Relaxed structures: GaAs0.375P0.625/Al0.625Ga0.375As on GaAs(001)

Each layer is strained to the substrate's lattice, and an alloy is one quasirandom cell.

A superlattice of the two layers (Al17As35Ga31P13), relaxed in r2SCAN:
96
Lattice="7.9917 0 0 0 7.9917 0 0 0 33.1886" pbc="T T T"
Ga 7.941 0.001 0.637
Ga 7.941 3.995 0.639
Ga 4.047 4.009 0.658
Ga 4.047 7.978 0.658
As 1.99 4.003 2.003
P 6.002 4.003 2.011
As 1.99 7.984 2.002
P 6.003 7.984 2.011
Ga 5.997 1.998 3.318
Ga 6.037 5.994 3.349
Ga 1.996 1.998 3.386
Ga 1.952 5.994 3.414
As 4.007 5.994 4.748
P 7.978 5.994 4.737
As 4.011 1.998 4.755
As 7.978 1.998 4.754
Ga 7.986 4.05 6.105
Ga 7.986 7.937 6.105
Ga 4.001 4 6.156
Ga 4.001 7.988 6.156
P 1.982 4.01 7.441
P 6.009 4.011 7.437
P 1.982 7.978 7.441
P 6.009 7.976 7.437
Ga 1.945 1.998 8.739
Ga 6.046 1.998 8.713
Ga 1.994 5.994 8.779
Ga 5.998 5.994 8.759
As 4.011 1.998 10.082
P 7.976 1.998 10.082
P 4.011 5.994 10.077
P 7.978 5.994 10.081
Ga 4.045 4.05 11.434
Ga 7.946 3.999 11.389
Ga 4.045 7.938 11.434
Ga 7.946 7.989 11.391
As 1.984 4.013 12.767
P 6.011 4.011 12.768
As 1.986 7.975 12.769
P 6.01 7.976 12.769
Ga 1.996 1.999 14.136
Ga 5.997 1.999 14.062
Ga 6.048 5.993 14.114
Ga 1.94 5.993 14.19
As 4.015 1.994 15.507
As 7.972 1.998 15.512
As 4.013 5.997 15.506
P 7.971 5.994 15.527
Ga 4.007 3.999 16.907
Al 7.979 4.035 16.877
Al 4.007 7.988 16.917
Al 7.979 7.952 16.88
As 1.988 4.002 18.296
As 6.004 4.002 18.32
As 1.988 7.985 18.297
As 6.003 7.985 18.321
Al 1.99 2 19.705
Al 6.002 2 19.719
Al 1.998 5.992 19.718
Al 5.994 5.992 19.733
As 0.003 1.996 21.131
As 3.993 1.998 21.114
As 0.003 5.996 21.133
As 3.993 5.994 21.13
Al 0.005 0.001 22.544
Ga 3.996 0.003 22.54
Ga 0.002 3.995 22.543
Ga 3.994 3.993 22.538
As 1.999 0.001 23.955
As 5.995 0.001 23.951
As 2 3.995 23.955
As 5.993 3.995 23.952
Al 1.999 1.999 25.359
Ga 5.992 1.999 25.366
Al 1.999 5.993 25.358
Ga 5.991 5.993 25.365
As 0.006 1.998 26.775
As 3.99 1.995 26.776
As 0.006 5.994 26.777
As 3.99 5.996 26.775
Al 0.003 0.002 28.188
Al 3.995 0 28.191
Al 0.002 3.994 28.185
Ga 3.994 3.996 28.184
As 2 0.002 29.613
As 5.994 0.003 29.591
As 1.996 3.993 29.614
As 5.995 3.993 29.592
Al 2.007 1.998 31.036
Al 5.984 1.998 31.003
Al 1.999 5.994 31.026
Al 5.993 5.994 30.992
As 4.013 1.998 32.441
As 7.974 1.999 32.413
As 4.014 5.994 32.417
As 7.974 5.992 32.413
